Relaxed structures from a DFT study of an adlayer of CH3O on Si-terminated C49-TiSi2(021) (axes a < c < b)

They can include metastable forms and reference structures, such as a clean host or a free molecule. Learned potentials proposed many of the starting structures, and made any amorphous part.

A slab (C17H51O17Si60Ti30), relaxed in rev-vdW-DF2 with the first 50 atoms held:
175
Lattice="11.7086 0 0 -1.6479 11.592 0 0 0 27.5" pbc="T T F"
Si 1.822 2.099 6
Si 10.859 4.418 6
Si 8.188 6.736 6
Si 5.517 9.055 6
Si 2.845 11.373 6
Si 8.806 2.053 6.371
Si 6.135 4.371 6.371
Si 3.464 6.689 6.371
Si 0.793 9.008 6.371
Si 9.83 11.326 6.371
Ti 7.108 0.096 7.026
Ti 4.437 2.414 7.026
Ti 1.766 4.732 7.026
Ti -0.906 7.051 7.026
Ti 8.132 9.369 7.026
Ti 11.299 2.226 7.299
Ti 8.627 4.544 7.299
Ti 5.956 6.863 7.299
Ti 3.285 9.181 7.299
Ti 0.614 11.499 7.299
Si 9.6 0.269 7.954
Si 6.929 2.587 7.954
Si 4.258 4.906 7.954
Si 1.586 7.224 7.954
Si -1.085 9.543 7.954
Si 4.876 0.222 8.325
Si 2.205 2.541 8.325
Si -0.466 4.859 8.325
Si 8.571 7.177 8.325
Si 5.9 9.496 8.325
Si 0.732 0.844 9.162
Si 9.77 3.162 9.162
Si 7.098 5.481 9.162
Si 4.427 7.799 9.162
Si 1.756 10.117 9.162
Si 7.717 0.797 9.533
Si 5.045 3.115 9.533
Si 2.374 5.434 9.533
Si -0.297 7.752 9.533
Si 8.74 10.07 9.533
Ti 3.347 1.158 10.188
Ti 0.676 3.477 10.188
Ti 9.713 5.795 10.188
Ti 7.042 8.114 10.188
Ti 4.371 10.432 10.188
Ti 10.209 0.97 10.46
Ti 7.538 3.289 10.46
Ti 4.866 5.607 10.46
Ti 2.195 7.926 10.46
Ti -0.476 10.244 10.46
Si 5.839 1.364 11.142
Si 3.171 3.652 11.139
Si 0.518 5.979 11.134
Si 9.532 8.293 11.082
Si 6.884 10.606 11.069
Si 4.808 8.223 11.442
Si 1.174 1.334 11.53
Si 10.1 3.554 11.468
Si 7.468 5.913 11.455
Si 2.08 10.508 11.471
Si 9.774 11.24 12.24
Si 6.04 4.263 12.381
Si 3.364 6.585 12.358
Si 8.704 1.986 12.531
Si 0.736 8.903 12.56
Si 10.284 6.548 12.743
Si 7.599 8.762 12.713
Si 5.092 11.108 12.715
Si 3.875 1.847 12.837
Si 1.269 4.104 12.801
Ti 5.92 6.835 13.249
Ti 11.249 2.18 13.335
Ti 8.527 4.542 13.293
Ti 3.312 9.108 13.255
Ti 7.619 11.245 13.45
Ti 0.586 11.432 13.41
Ti 10.037 9.105 13.457
Ti 3.791 4.387 13.569
Ti 6.383 2.106 13.713
Ti 1.174 6.61 13.693
Si 3.168 11.519 14.013
Si 10.936 4.654 14.058
Si 8.386 6.972 14.283
Si 5.702 9.24 14.265
Si 2.035 2.442 14.511
Si 0.02 0.061 14.81
O 8.891 10.255 14.857
Si 6.436 5.19 15.041
O 2.849 5.845 14.996
Si 4.094 7.16 14.978
H 9.472 0.915 15.079
O 5.355 3.741 15.097
H -0.59 9.352 15.19
H 6.215 11.554 15.324
O 5.447 0.791 15.371
O 7.764 2.012 15.448
O -0.039 5.484 15.358
Si 2.135 9.251 15.45
H 10.629 7.585 15.534
O 0.934 7.989 15.467
O 1.077 10.657 15.528
C 8.489 0.812 15.616
Si 8.694 3.475 15.627
C -0.388 8.4 15.747
H 7.753 8.882 15.832
O 8.954 6.795 15.888
O 5.623 9.823 15.858
O 10.263 2.845 15.962
H 3.396 0.899 16.13
H 1.801 4.533 16.129
C 8.439 9.693 16.082
H 4.258 2.495 16.247
O 1.721 2.611 16.232
C 2.428 5.398 16.286
C 5.001 3.271 16.398
C 2.85 0.053 16.549
O 11.643 0.212 16.503
O 6.438 5.61 16.644
O 4.347 7.253 16.636
H 9.286 9.305 16.641
C 5.703 0.398 16.723
H 8.785 0.658 16.666
C -0.369 5.444 16.741
H 7.929 10.45 16.674
H 1.862 0.396 16.814
H 1.885 6.204 16.782
H -0.49 8.698 16.801
H 5.889 2.877 16.896
H 3.304 5.131 16.87
H 10.285 5.195 16.869
H 3.78 10.948 16.869
H 6.754 0.537 16.969
H 4.58 4.081 16.995
O 2.508 9.256 17.115
O 8.279 3.797 17.246
H -0.178 6.429 17.189
C 5.748 9.481 17.213
H -0.021 2.314 17.285
C 10.635 2.549 17.311
H 0.243 4.698 17.262
C 8.77 7.058 17.251
H 5.114 1.019 17.414
H 6.225 8.502 17.355
H 1.742 11.266 17.415
H 7.82 7.558 17.469
C 2.194 2.652 17.556
H 9.592 7.686 17.644
H 10.087 1.685 17.707
H 3.155 2.138 17.71
H 4.755 9.451 17.676
H 6.345 10.254 17.737
H 8.799 6.11 17.803
C 10.062 11.295 17.806
H 2.314 3.688 17.917
C 3.873 7.095 17.948
H -1.131 10.322 17.865
H 7.973 1.855 18.008
H 10.444 3.405 17.97
C 6.393 5.557 18.036
H 2.797 7.219 18.039
H 1.47 2.168 18.234
H 1.106 8.087 18.155
C 1.611 9.07 18.193
H 0.825 9.841 18.236
H 9.054 11.166 18.24
C 7.934 2.915 18.295
H 4.107 6.098 18.342
H 5.615 4.868 18.406
H 6.175 6.559 18.431
H 0.549 0.402 18.463
H 7.345 5.232 18.463
H 4.355 7.833 18.61
H 6.911 3.116 18.654
H 8.62 3.06 19.149
H 2.181 9.12 19.136

A slab (C17H51O17Si60Ti30), relaxed in rev-vdW-DF2 with the first 50 atoms held:
175
Lattice="11.7086 0 0 -1.6479 11.592 0 0 0 27.5" pbc="T T F"
Si 1.822 2.099 6
Si 10.859 4.418 6
Si 8.188 6.736 6
Si 5.517 9.055 6
Si 2.845 11.373 6
Si 8.806 2.053 6.371
Si 6.135 4.371 6.371
Si 3.464 6.689 6.371
Si 0.793 9.008 6.371
Si 9.83 11.326 6.371
Ti 7.108 0.096 7.026
Ti 4.437 2.414 7.026
Ti 1.766 4.732 7.026
Ti -0.906 7.051 7.026
Ti 8.132 9.369 7.026
Ti 11.299 2.226 7.299
Ti 8.627 4.544 7.299
Ti 5.956 6.863 7.299
Ti 3.285 9.181 7.299
Ti 0.614 11.499 7.299
Si 9.6 0.269 7.954
Si 6.929 2.587 7.954
Si 4.258 4.906 7.954
Si 1.586 7.224 7.954
Si -1.085 9.543 7.954
Si 4.876 0.222 8.325
Si 2.205 2.541 8.325
Si -0.466 4.859 8.325
Si 8.571 7.177 8.325
Si 5.9 9.496 8.325
Si 0.732 0.844 9.162
Si 9.77 3.162 9.162
Si 7.098 5.481 9.162
Si 4.427 7.799 9.162
Si 1.756 10.117 9.162
Si 7.717 0.797 9.533
Si 5.045 3.115 9.533
Si 2.374 5.434 9.533
Si -0.297 7.752 9.533
Si 8.74 10.07 9.533
Ti 3.347 1.158 10.188
Ti 0.676 3.477 10.188
Ti 9.713 5.795 10.188
Ti 7.042 8.114 10.188
Ti 4.371 10.432 10.188
Ti 10.209 0.97 10.46
Ti 7.538 3.289 10.46
Ti 4.866 5.607 10.46
Ti 2.195 7.926 10.46
Ti -0.476 10.244 10.46
Si 5.839 1.364 11.142
Si 3.171 3.652 11.139
Si 0.518 5.979 11.134
Si 9.533 8.293 11.082
Si 6.885 10.606 11.069
Si 4.809 8.223 11.443
Si 1.175 1.333 11.53
Si 10.1 3.554 11.468
Si 7.468 5.913 11.455
Si 2.08 10.508 11.471
Si 9.774 11.24 12.24
Si 6.04 4.263 12.382
Si 3.364 6.584 12.357
Si 8.705 1.986 12.533
Si 0.737 8.903 12.56
Si 10.285 6.548 12.743
Si 7.599 8.762 12.713
Si 5.092 11.108 12.714
Si 3.875 1.847 12.838
Si 1.269 4.104 12.801
Ti 5.921 6.834 13.249
Ti 11.252 2.18 13.335
Ti 8.527 4.543 13.293
Ti 3.313 9.107 13.255
Ti 7.619 11.244 13.45
Ti 0.587 11.431 13.411
Ti 10.037 9.104 13.456
Ti 3.791 4.387 13.569
Ti 6.385 2.105 13.712
Ti 1.173 6.61 13.693
Si 3.169 11.519 14.014
Si 10.936 4.654 14.058
Si 8.389 6.972 14.284
Si 5.704 9.239 14.264
Si 2.036 2.442 14.512
Si 0.02 0.059 14.81
O 8.89 10.255 14.858
Si 6.438 5.191 15.045
O 2.85 5.845 14.995
Si 4.094 7.161 14.974
H 9.475 0.913 15.076
O 5.356 3.742 15.099
H -0.592 9.346 15.193
H 6.221 11.552 15.324
O 5.449 0.788 15.372
O 7.767 2.01 15.447
O -0.036 5.48 15.36
Si 2.133 9.251 15.45
H -1.078 7.579 15.545
O 0.935 7.987 15.467
O 1.073 10.656 15.53
C 8.493 0.811 15.615
Si 8.695 3.475 15.624
C -0.386 8.396 15.752
H 7.757 8.88 15.835
O 8.954 6.789 15.89
O 5.634 9.822 15.857
O 10.265 2.845 15.961
H 3.403 0.893 16.137
H 1.805 4.533 16.128
C 8.443 9.691 16.083
H 4.259 2.494 16.247
O 1.722 2.608 16.234
C 2.433 5.397 16.286
C 5.004 3.268 16.399
O 11.646 0.213 16.502
C 2.85 0.051 16.553
O 6.432 5.616 16.648
O 4.346 7.26 16.631
H 9.293 9.305 16.64
C 5.706 0.392 16.723
H 8.791 0.658 16.665
C -0.366 5.439 16.742
H 7.933 10.447 16.678
H 1.863 0.401 16.814
H 1.892 6.202 16.784
H -0.481 8.698 16.805
H 5.894 2.868 16.89
H 3.311 5.13 16.866
H 10.288 5.193 16.87
H 3.779 10.942 16.869
H 6.759 0.525 16.966
H 4.589 4.075 17.002
O 2.506 9.254 17.115
O 8.28 3.796 17.242
H -0.171 6.422 17.192
C 5.753 9.477 17.211
H -0.02 2.313 17.285
C 10.636 2.548 17.311
H 0.245 4.691 17.261
C 8.777 7.058 17.253
H 5.122 1.014 17.416
H 6.228 8.497 17.354
H 1.737 11.259 17.421
H 7.827 7.56 17.472
C 2.196 2.652 17.558
H 9.6 7.688 17.638
H 10.087 1.682 17.704
H 3.155 2.136 17.712
H 4.759 9.448 17.672
H 6.349 10.248 17.739
H 8.808 6.113 17.809
C 10.065 11.294 17.806
H 2.32 3.689 17.915
C 3.882 7.092 17.945
H -1.129 10.32 17.863
H 7.979 1.851 18.003
H 10.442 3.403 17.97
C 6.401 5.555 18.041
H 2.807 7.217 18.045
H 1.471 2.171 18.236
H 1.113 8.078 18.157
C 1.613 9.063 18.196
H 0.824 9.83 18.242
H 9.056 11.165 18.239
C 7.931 2.912 18.289
H 4.118 6.093 18.331
H 5.626 4.865 18.415
H 6.187 6.555 18.443
H 0.552 0.4 18.462
H 7.356 5.228 18.457
H 6.904 3.106 18.641
H 4.37 7.826 18.609
H 8.61 3.062 19.148
H 2.186 9.114 19.137

A slab (C17H51O17Si60Ti30), relaxed in rev-vdW-DF2 with the first 50 atoms held:
175
Lattice="11.7086 0 0 -1.6479 11.592 0 0 0 27.5" pbc="T T F"
Si 1.822 2.099 6
Si 10.859 4.418 6
Si 8.188 6.736 6
Si 5.517 9.055 6
Si 2.845 11.373 6
Si 8.806 2.053 6.371
Si 6.135 4.371 6.371
Si 3.464 6.689 6.371
Si 0.793 9.008 6.371
Si 9.83 11.326 6.371
Ti 7.108 0.096 7.026
Ti 4.437 2.414 7.026
Ti 1.766 4.732 7.026
Ti -0.906 7.051 7.026
Ti 8.132 9.369 7.026
Ti 11.299 2.226 7.299
Ti 8.627 4.544 7.299
Ti 5.956 6.863 7.299
Ti 3.285 9.181 7.299
Ti 0.614 11.499 7.299
Si 9.6 0.269 7.954
Si 6.929 2.587 7.954
Si 4.258 4.906 7.954
Si 1.586 7.224 7.954
Si -1.085 9.543 7.954
Si 4.876 0.222 8.325
Si 2.205 2.541 8.325
Si -0.466 4.859 8.325
Si 8.571 7.177 8.325
Si 5.9 9.496 8.325
Si 0.732 0.844 9.162
Si 9.77 3.162 9.162
Si 7.098 5.481 9.162
Si 4.427 7.799 9.162
Si 1.756 10.117 9.162
Si 7.717 0.797 9.533
Si 5.045 3.115 9.533
Si 2.374 5.434 9.533
Si -0.297 7.752 9.533
Si 8.74 10.07 9.533
Ti 3.347 1.158 10.188
Ti 0.676 3.477 10.188
Ti 9.713 5.795 10.188
Ti 7.042 8.114 10.188
Ti 4.371 10.432 10.188
Ti 10.209 0.97 10.46
Ti 7.538 3.289 10.46
Ti 4.866 5.607 10.46
Ti 2.195 7.926 10.46
Ti -0.476 10.244 10.46
Si 5.838 1.364 11.142
Si 3.171 3.652 11.139
Si 0.518 5.979 11.135
Si 9.533 8.293 11.082
Si 6.885 10.606 11.069
Si 4.808 8.223 11.443
Si 1.174 1.335 11.531
Si 10.1 3.554 11.469
Si 7.468 5.913 11.455
Si 2.08 10.507 11.471
Si 9.775 11.241 12.241
Si 6.04 4.263 12.382
Si 3.364 6.583 12.358
Si 8.704 1.986 12.531
Si 0.737 8.902 12.561
Si 10.285 6.548 12.743
Si 7.599 8.762 12.713
Si 5.092 11.108 12.714
Si 3.876 1.846 12.837
Si 1.269 4.102 12.802
Ti 11.249 2.181 13.336
Ti 8.527 4.543 13.294
Ti 5.921 6.834 13.251
Ti 3.312 9.107 13.256
Ti 7.619 11.245 13.45
Ti 0.586 11.432 13.411
Ti 10.038 9.106 13.457
Ti 3.791 4.385 13.569
Ti 6.384 2.106 13.713
Ti 1.174 6.61 13.693
Si 3.168 11.518 14.014
Si 10.937 4.655 14.057
Si 8.388 6.973 14.284
Si 5.702 9.239 14.265
Si 2.036 2.442 14.512
Si 0.021 0.062 14.813
O 8.892 10.255 14.857
Si 6.438 5.191 15.044
O 2.849 5.843 14.996
Si 4.093 7.159 14.977
H 9.471 0.912 15.079
O 5.358 3.739 15.098
H -0.591 9.35 15.185
H 6.214 11.554 15.328
O 5.448 0.79 15.372
O 7.765 2.012 15.447
O -0.039 5.484 15.359
H 10.628 7.585 15.543
O 0.933 7.989 15.467
Si 2.134 9.251 15.451
O 1.078 10.658 15.532
C 8.489 0.812 15.617
Si 8.696 3.475 15.625
C -0.389 8.401 15.748
H 7.754 8.883 15.832
O 8.952 6.789 15.891
O 5.626 9.823 15.858
O 10.265 2.843 15.96
H 3.397 0.899 16.138
H 1.802 4.53 16.127
C 8.441 9.693 16.081
H 4.259 2.495 16.25
O 1.718 2.607 16.235
C 2.429 5.394 16.286
C 5.004 3.269 16.4
O 11.648 0.207 16.505
C 2.851 0.052 16.556
O 6.438 5.612 16.646
O 4.345 7.254 16.634
H 9.288 9.306 16.641
C 5.703 0.395 16.722
H 8.786 0.661 16.667
C -0.369 5.442 16.742
H 7.931 10.45 16.674
H 1.863 0.394 16.822
H 1.886 6.198 16.782
H -0.486 8.71 16.8
H 5.892 2.87 16.895
H 3.305 5.127 16.869
H 10.287 5.191 16.871
H 3.778 10.945 16.868
H 6.755 0.529 16.968
H 4.588 4.078 16.999
O 2.506 9.253 17.117
O 8.283 3.797 17.245
H -0.178 6.427 17.191
C 5.751 9.478 17.211
H -0.02 2.308 17.283
C 10.637 2.546 17.309
H 0.245 4.697 17.262
C 8.775 7.058 17.253
H 5.118 1.016 17.416
H 6.226 8.497 17.351
H 1.744 11.262 17.42
H 7.826 7.562 17.473
C 2.192 2.653 17.559
H 9.599 7.686 17.64
H 10.086 1.683 17.705
H 3.16 2.152 17.712
H 4.758 9.448 17.675
H 6.349 10.248 17.738
H 8.804 6.113 17.808
C 10.061 11.294 17.81
H 2.296 3.69 17.922
C 3.873 7.092 17.947
H -1.134 10.319 17.874
H 7.964 1.855 18.002
H 10.448 3.402 17.968
C 6.396 5.558 18.039
H 2.797 7.212 18.04
H 1.475 2.155 18.234
H 1.102 8.084 18.154
C 1.611 9.065 18.196
H 0.827 9.839 18.245
H 9.051 11.168 18.241
C 7.936 2.915 18.293
H 4.11 6.094 18.338
H 5.62 4.868 18.411
H 6.177 6.559 18.436
H 0.546 0.402 18.466
H 7.35 5.234 18.463
H 4.355 7.83 18.609
H 6.916 3.122 18.657
H 8.627 3.051 19.144
H 2.183 9.109 19.138

A slab (C17H51O17Si60Ti30), relaxed in rev-vdW-DF2 with the first 50 atoms held:
175
Lattice="11.7086 0 0 -1.6479 11.592 0 0 0 27.5" pbc="T T F"
Si 1.822 2.099 6
Si 10.859 4.418 6
Si 8.188 6.736 6
Si 5.517 9.055 6
Si 2.845 11.373 6
Si 8.806 2.053 6.371
Si 6.135 4.371 6.371
Si 3.464 6.689 6.371
Si 0.793 9.008 6.371
Si 9.83 11.326 6.371
Ti 7.108 0.096 7.026
Ti 4.437 2.414 7.026
Ti 1.766 4.732 7.026
Ti -0.906 7.051 7.026
Ti 8.132 9.369 7.026
Ti 11.299 2.226 7.299
Ti 8.627 4.544 7.299
Ti 5.956 6.863 7.299
Ti 3.285 9.181 7.299
Ti 0.614 11.499 7.299
Si 9.6 0.269 7.954
Si 6.929 2.587 7.954
Si 4.258 4.906 7.954
Si 1.586 7.224 7.954
Si -1.085 9.543 7.954
Si 4.876 0.222 8.325
Si 2.205 2.541 8.325
Si -0.466 4.859 8.325
Si 8.571 7.177 8.325
Si 5.9 9.496 8.325
Si 0.732 0.844 9.162
Si 9.77 3.162 9.162
Si 7.098 5.481 9.162
Si 4.427 7.799 9.162
Si 1.756 10.117 9.162
Si 7.717 0.797 9.533
Si 5.045 3.115 9.533
Si 2.374 5.434 9.533
Si -0.297 7.752 9.533
Si 8.74 10.07 9.533
Ti 3.347 1.158 10.188
Ti 0.676 3.477 10.188
Ti 9.713 5.795 10.188
Ti 7.042 8.114 10.188
Ti 4.371 10.432 10.188
Ti 10.209 0.97 10.46
Ti 7.538 3.289 10.46
Ti 4.866 5.607 10.46
Ti 2.195 7.926 10.46
Ti -0.476 10.244 10.46
Si 5.866 1.326 11.105
Si 3.177 3.669 11.108
Si 0.526 5.981 11.127
Si 9.549 8.314 11.1
Si 6.865 10.647 11.131
Si 1.075 1.261 11.432
Si 7.452 5.877 11.425
Si 10.104 3.546 11.463
Si 4.766 8.226 11.457
Si 2.094 10.457 11.48
Si 6.018 4.219 12.364
Si 3.346 6.542 12.375
Si 9.697 11.217 12.417
Si 8.657 1.922 12.46
Si 0.678 8.869 12.548
Si 3.952 1.81 12.638
Si 10.332 6.496 12.716
Si 7.59 8.814 12.686
Si 1.276 4.111 12.779
Si 4.958 11.085 12.795
Ti 11.282 2.158 13.228
Ti 5.877 6.77 13.183
Ti 0.476 11.457 13.212
Ti 8.539 4.471 13.274
Ti 3.296 9.049 13.395
Ti 6.32 2.035 13.629
Ti 3.812 4.327 13.637
Ti 10.007 9.005 13.642
Ti 1.2 6.591 13.722
Ti 7.509 11.32 13.694
Si 8.277 6.898 13.966
Si 2.131 2.201 14.097
Si 10.953 4.608 14.088
Si 2.866 11.473 14.07
Si 5.714 9.152 14.178
Si 6.626 5.15 14.976
Si 4.222 6.978 15.029
O 2.89 5.748 15.062
Si 0.572 0.035 15.235
Si 8.688 3.139 15.238
O 5.537 3.73 15.176
H -0.288 9.372 15.18
O 5.286 0.889 15.267
O 11.276 1.48 15.307
O 8.878 7.775 15.304
O 9.168 10.552 15.271
O 8.581 1.39 15.398
O 2.864 2.811 15.54
O -0.097 5.466 15.453
H -0.843 7.628 15.508
O 1.141 7.944 15.505
O 6.302 9.691 15.683
C -0.147 8.419 15.769
H 0.67 3.118 15.908
Si 2.446 9.022 15.913
H 5.338 11.514 15.856
H 1.722 4.556 16.195
C 6.041 0.234 16.277
C -0.149 2.488 16.261
H 10.688 3.13 16.355
C 2.481 5.302 16.358
H 4.962 2.336 16.526
C 5.495 3.272 16.534
H 8.964 6.119 16.491
H 8.082 9.34 16.503
O 1.787 10.472 16.532
O 6.816 5.527 16.592
O 4.634 6.864 16.638
C 8.924 7.201 16.601
C 8.913 10.014 16.591
H 3.871 10.939 16.623
H 7.001 11.374 16.639
C 8.798 0.85 16.708
H -0.255 8.727 16.817
H 2.263 1.366 16.887
C 2.657 2.382 16.884
H 6.519 3.118 16.902
O 8.779 3.523 16.902
H 3.322 4.853 16.886
C -0.351 5.403 16.851
H 2.082 6.158 16.905
O -0.687 11.494 16.895
H 9.823 1.051 17.017
H 10.322 5.118 17.033
C 5.905 9.311 16.998
H 9.796 9.501 16.965
H 6.182 0.914 17.128
H 4.819 9.208 17.094
H 0.095 2.07 17.241
H 4.995 4.007 17.176
H 8.025 7.481 17.155
H 9.795 7.549 17.164
H -0.154 6.388 17.293
H 6.35 8.344 17.265
H 8.673 10.802 17.299
H 8.099 1.263 17.441
H 3.591 2.406 17.449
H 1.97 3.053 17.426
H 0.3 4.678 17.367
O 2.738 8.389 17.475
H 6.251 10.077 17.714
H 3.844 0.437 17.81
C 7.174 5.45 17.931
C 1.999 10.953 17.852
C 4.453 6.587 17.995
H 8.259 5.419 18.071
C 0.562 0.09 18.227
C 9.159 3.233 18.233
H 4.923 5.628 18.248
H 11.251 0.501 18.35
H 9.96 2.485 18.306
H 3.411 6.516 18.308
H 2.859 10.472 18.344
H 6.749 4.56 18.431
H 0.878 8.772 18.396
H 6.817 6.342 18.469
C 1.8 8.178 18.503
H 1.12 10.79 18.486
H 1.497 7.115 18.56
H 4.924 7.379 18.607
H 1.258 0.785 18.735
H 9.53 4.151 18.719
H 8.294 2.874 18.817
H -1.062 10.722 18.776
H 2.255 8.444 19.475

A slab (C18H54O18Si60Ti30), relaxed in rev-vdW-DF2 with the first 50 atoms held:
180
Lattice="11.7086 0 0 -1.6479 11.592 0 0 0 27.5" pbc="T T F"
Si 1.822 2.099 6
Si 10.859 4.418 6
Si 8.188 6.736 6
Si 5.517 9.055 6
Si 2.845 11.373 6
Si 8.806 2.053 6.371
Si 6.135 4.371 6.371
Si 3.464 6.689 6.371
Si 0.793 9.008 6.371
Si 9.83 11.326 6.371
Ti 7.108 0.096 7.026
Ti 4.437 2.414 7.026
Ti 1.766 4.732 7.026
Ti -0.906 7.051 7.026
Ti 8.132 9.369 7.026
Ti 11.299 2.226 7.299
Ti 8.627 4.544 7.299
Ti 5.956 6.863 7.299
Ti 3.285 9.181 7.299
Ti 0.614 11.499 7.299
Si 9.6 0.269 7.954
Si 6.929 2.587 7.954
Si 4.258 4.906 7.954
Si 1.586 7.224 7.954
Si -1.085 9.543 7.954
Si 4.876 0.222 8.325
Si 2.205 2.541 8.325
Si -0.466 4.859 8.325
Si 8.571 7.177 8.325
Si 5.9 9.496 8.325
Si 0.732 0.844 9.162
Si 9.77 3.162 9.162
Si 7.098 5.481 9.162
Si 4.427 7.799 9.162
Si 1.756 10.117 9.162
Si 7.717 0.797 9.533
Si 5.045 3.115 9.533
Si 2.374 5.434 9.533
Si -0.297 7.752 9.533
Si 8.74 10.07 9.533
Ti 3.347 1.158 10.188
Ti 0.676 3.477 10.188
Ti 9.713 5.795 10.188
Ti 7.042 8.114 10.188
Ti 4.371 10.432 10.188
Ti 10.209 0.97 10.46
Ti 7.538 3.289 10.46
Ti 4.866 5.607 10.46
Ti 2.195 7.926 10.46
Ti -0.476 10.244 10.46
Si 5.821 1.322 11.139
Si 3.129 3.656 11.127
Si 0.562 5.955 11.13
Si 9.527 8.283 11.138
Si 6.862 10.634 11.098
Si 7.463 5.882 11.501
Si 2.112 10.54 11.502
Si 1.097 1.351 11.562
Si 10.174 3.627 11.569
Si 4.87 8.225 11.559
Si 8.65 1.947 12.343
Si 9.68 11.214 12.323
Si 6.051 4.245 12.373
Si 3.422 6.565 12.449
Si 0.764 8.944 12.548
Si 3.876 1.794 12.661
Si 1.236 4.128 12.684
Si 10.437 6.435 12.668
Si 7.518 8.895 12.713
Si 4.966 11.075 12.659
Ti 3.305 9.104 13.338
Ti 11.107 2.107 13.433
Ti 8.602 4.47 13.423
Ti 0.463 11.527 13.37
Ti 5.957 6.74 13.496
Ti 6.375 2.025 13.613
Ti 3.774 4.26 13.552
Ti 1.14 6.659 13.629
Ti 10.195 9.04 13.567
Ti 7.394 11.369 13.632
Si 8.472 7.042 13.832
Si 2.975 11.464 14.04
Si 8.674 2.154 14.849
Si 9.717 11.295 14.78
O 5.287 3.423 15.004
Si 6.581 4.615 14.991
O 2.108 1.491 15.125
O 9.322 7.847 15.113
O 5.437 0.839 15.214
Si 3.724 6.026 15.191
Si 2.174 3.215 15.258
O 0.238 3.354 15.299
O 9.889 5.043 15.335
O 2.519 7.291 15.299
Si -0.111 5.221 15.355
Si 4.913 9.208 15.41
O 6.203 10.379 15.494
O 5.782 7.726 15.616
Si 0.019 8.992 15.616
H 7.61 8.763 15.698
C 8.598 8.569 16.099
H 0.16 11.361 16.145
H 4.157 2.248 16.215
O 1.419 9.764 16.196
H 11.078 1.727 16.256
C 4.896 3.033 16.329
H 8.327 5.933 16.291
H 9.095 9.509 16.289
C 2.119 0.783 16.357
C 11.293 2.769 16.474
C 9.316 5.578 16.536
O 9.498 11.483 16.512
H 8.934 0.132 16.552
C 5.743 0.491 16.554
O 8.322 2.421 16.567
H 10.371 3.318 16.63
O 6.697 4.75 16.648
H 4.126 11.006 16.645
C 2.034 7.22 16.66
H 1.01 7.569 16.716
H 3.132 0.763 16.773
H 6.693 0.959 16.81
H 4.476 3.894 16.829
O 4.121 5.803 16.81
C 6.741 10.808 16.751
H 5.773 2.667 16.854
H 1.957 6.178 16.941
H 9.911 6.41 16.918
H 7.021 6.758 16.943
O 2.225 3.466 16.957
O 0.117 5.34 17.024
C 6.234 7.496 16.965
H 8.578 7.989 17.027
O 4.276 9.182 17.017
H 1.424 1.212 17.069
O -0.74 8.678 17.091
H 4.971 0.858 17.249
H 7.443 10.081 17.168
H 0.244 2.866 17.332
H 9.243 4.783 17.285
H 2.706 7.79 17.298
H 6.612 8.417 17.405
H 5.966 10.99 17.494
H 5.416 7.137 17.568
C 1.581 10.045 17.576
H 2.461 10.673 17.7
H 9.544 1.3 17.859
C 8.769 2.076 17.855
C 9.769 11.304 17.864
C 6.809 4.589 18.02
H 0.723 10.583 18.001
H -0.942 10.889 18.052
C 2.485 2.936 18.232
C 3.824 5.726 18.178
H 1.721 9.136 18.175
H 3.475 2.445 18.291
H 7.849 4.42 18.328
H 9.035 10.616 18.331
H 11.354 0.679 18.406
H 9.188 2.952 18.387
H 6.216 3.734 18.394
C -0.082 5.116 18.386
H 2.753 5.594 18.375
C -0.699 8.315 18.439
C 4.479 9.417 18.387
H 7.92 1.707 18.465
H 6.459 5.497 18.542
H 1.732 2.194 18.558
H 4.354 4.872 18.622
H -0.095 4.047 18.654
H 10.678 5.555 18.74
H 4.146 6.637 18.715
H 0.157 7.661 18.668
H 10.082 7.771 18.702
H 5.491 9.154 18.739
H 4.303 10.478 18.655
H 2.468 3.744 18.975
H 0.737 5.588 18.962
H 3.757 8.816 18.968
H -0.635 9.198 19.1
